Relaxed structures: Pnma NiSi(001) on I41/a CaWO4(001)

3 cells of NiSi(001) on 2 of CaWO4(001), with [100] along [100]; the film is strained by +4.6% and +2.2% in the plane and −4.8% along its normal. The learned potential PET-MAD placed the film on the substrate, for up to three pairs of terminations. DFT then relaxed up to 6 Å on each side of the interface, with the rest of the substrate held and the rest of the film rigid, and the same atoms of each slab alone.

The interface (14 Ca, 30 Ni, 56 O, 30 Si and 14 W atoms), relaxed in r2SCAN+rVV10:
144
Lattice="5.2217 0 0 0 10.4434 0 0 0 46.08" pbc="T T F"
O 4.329 1.166 7.08
O 0.888 4.069 7.079
O 4.329 6.388 7.08
O 0.888 9.291 7.079
W 5.217 0.004 8.064
Ca 2.607 2.612 8.088
W 5.217 5.226 8.064
Ca 2.607 7.833 8.088
O 1.287 0.911 8.966
O 3.929 4.314 8.964
O 1.287 6.133 8.966
O 3.929 9.536 8.964
O 3.968 1.751 9.878
O 1.252 3.473 9.88
O 3.968 6.973 9.878
O 1.252 8.695 9.88
Ca 2.609 0.001 10.819
W 5.221 2.611 10.827
Ca 2.609 5.222 10.819
W 5.221 7.832 10.827
O 0.816 1.363 11.806
O 4.404 3.86 11.806
O 0.816 6.584 11.806
O 4.404 9.082 11.806
O 3.429 1.351 12.691
O 1.793 3.87 12.691
O 3.429 6.573 12.691
O 1.793 9.092 12.691
Ca 0 0 13.669
W 2.611 2.611 13.669
Ca 0 5.222 13.669
W 2.611 7.832 13.669
O 1.351 1.793 14.647
O 3.87 3.429 14.647
O 1.351 7.014 14.647
O 3.87 8.651 14.647
O 3.87 0.818 15.506
O 1.351 4.404 15.506
O 3.87 6.04 15.506
O 1.351 9.625 15.506
W 2.611 0 16.484
Ca 0 2.611 16.484
W 2.611 5.222 16.484
Ca 0 7.832 16.484
O 1.793 1.26 17.462
O 3.429 3.962 17.462
O 1.793 6.481 17.462
O 3.429 9.184 17.462
O 4.404 1.26 18.32
O 0.818 3.962 18.32
O 4.404 6.481 18.32
O 0.818 9.184 18.32
W 0 0 19.298
Ca 2.611 2.611 19.298
W 0 5.222 19.298
Ca 2.611 7.832 19.298
O 1.26 0.818 20.276
O 3.962 4.404 20.276
O 1.26 6.04 20.276
O 3.962 9.625 20.276
O 1.175 3.438 21.05
O 3.928 7.034 21.127
O 4.038 1.74 21.236
O 1.304 8.65 21.176
Ca 2.554 5.287 22.07
W 5.206 7.848 22.089
W 0.055 2.621 22.172
Ca 2.657 10.382 22.187
O 0.963 1.369 23.121
O 4.068 3.682 23.109
O 0.748 6.578 23.065
O 4.453 9.11 23.094
O 1.423 3.882 23.603
O 3.384 6.493 24.037
O 3.514 1.21 24.137
O 1.798 9.059 24.278
W 2.596 2.735 24.49
Ca 5.074 5.093 24.803
W 2.638 7.717 25.125
Ca 0.05 10.421 25.058
O 3.461 3.737 25.707
O 1.333 2.181 25.781
O 1.304 6.474 25.8
O 4.095 8.497 25.845
Si 1.742 6.134 27.423
Si 1.565 2.48 27.483
Ni 3.197 4.243 27.687
Ni 3.364 7.77 27.651
Si 1.718 9.452 27.78
Ni 3.167 0.834 28.012
Ni 0.721 4.346 28.382
Ni 0.618 0.789 28.544
Ni 0.639 7.689 28.674
Si 4.37 2.604 28.778
Si 4.311 5.959 28.781
Si 4.301 9.494 28.876
Si 2.456 4.287 29.879
Si 2.506 7.746 29.908
Si 2.363 0.792 30.096
Ni 0.809 2.586 30.394
Ni 0.822 5.956 30.418
Ni 0.84 9.494 30.4
Ni 3.452 2.559 31.03
Ni 3.456 6.006 31.023
Ni 3.479 9.47 31.093
Si 5.113 0.812 31.543
Si 5.116 7.728 31.54
Si 5.091 4.276 31.575
Si 1.735 2.528 32.564
Si 1.735 6.009 32.564
Si 1.735 9.49 32.564
Ni 3.384 0.787 33.039
Ni 3.384 4.268 33.039
Ni 3.384 7.749 33.039
Ni 0.773 0.786 33.734
Ni 0.773 4.267 33.734
Ni 0.773 7.748 33.734
Si 4.346 2.528 34.21
Si 4.346 6.009 34.21
Si 4.346 9.49 34.21
Si 2.506 0.789 35.205
Si 2.506 4.27 35.205
Si 2.506 7.751 35.205
Ni 0.867 2.528 35.682
Ni 0.867 6.009 35.682
Ni 0.867 9.491 35.682
Ni 3.449 2.53 36.389
Ni 3.449 6.011 36.389
Ni 3.449 9.492 36.389
Si 5.041 0.788 36.755
Si 5.041 4.27 36.755
Si 5.041 7.751 36.755
Si 1.709 2.531 37.916
Si 1.709 6.012 37.916
Si 1.709 9.493 37.916
Ni 3.255 0.79 38.265
Ni 3.255 4.271 38.265
Ni 3.255 7.752 38.265
Ni 0.604 0.79 38.901
Ni 0.604 4.272 38.901
Ni 0.604 7.753 38.901
Si 4.371 2.528 38.994
Si 4.371 6.009 38.994
Si 4.371 9.491 38.994

The strained slab of Pnma NiSi(001) alone (30 Ni and 30 Si atoms), relaxed in r2SCAN+rVV10:
60
Lattice="5.2217 0 0 0 10.4434 0 0 0 25.6" pbc="T T F"
Si 1.75 2.526 7.173
Si 1.752 6.007 7.169
Si 1.752 9.488 7.169
Ni 3.202 0.786 7.303
Ni 3.202 4.267 7.303
Ni 3.202 7.748 7.302
Ni 0.65 0.784 7.916
Ni 0.651 4.268 7.916
Ni 0.651 7.748 7.915
Si 4.324 2.526 8.247
Si 4.323 6.008 8.247
Si 4.323 9.488 8.247
Si 2.41 0.785 9.438
Si 2.41 4.267 9.438
Si 2.41 7.747 9.438
Ni 0.83 2.526 9.79
Ni 0.829 6.007 9.79
Ni 0.829 9.488 9.79
Ni 3.47 2.525 10.49
Ni 3.47 6.007 10.491
Ni 3.47 9.487 10.491
Si 5.115 0.785 10.968
Si 5.115 4.266 10.968
Si 5.115 7.747 10.968
Si 1.735 2.525 11.979
Si 1.735 6.006 11.979
Si 1.735 9.487 11.979
Ni 3.384 0.784 12.454
Ni 3.384 4.265 12.454
Ni 3.384 7.746 12.454
Ni 0.774 0.783 13.149
Ni 0.774 4.264 13.149
Ni 0.774 7.745 13.149
Si 4.346 2.524 13.625
Si 4.346 6.005 13.625
Si 4.346 9.486 13.625
Si 2.507 0.786 14.62
Si 2.507 4.267 14.62
Si 2.507 7.748 14.62
Ni 0.867 2.525 15.097
Ni 0.867 6.006 15.097
Ni 0.867 9.487 15.097
Ni 3.449 2.527 15.804
Ni 3.449 6.008 15.804
Ni 3.449 9.489 15.804
Si 5.041 0.785 16.171
Si 5.041 4.266 16.171
Si 5.041 7.747 16.171
Si 1.709 2.527 17.331
Si 1.709 6.008 17.331
Si 1.709 9.49 17.331
Ni 3.255 0.786 17.68
Ni 3.255 4.267 17.68
Ni 3.255 7.748 17.68
Ni 0.604 0.787 18.316
Ni 0.604 4.268 18.316
Ni 0.604 7.749 18.316
Si 4.371 2.525 18.409
Si 4.371 6.006 18.409
Si 4.371 9.487 18.409
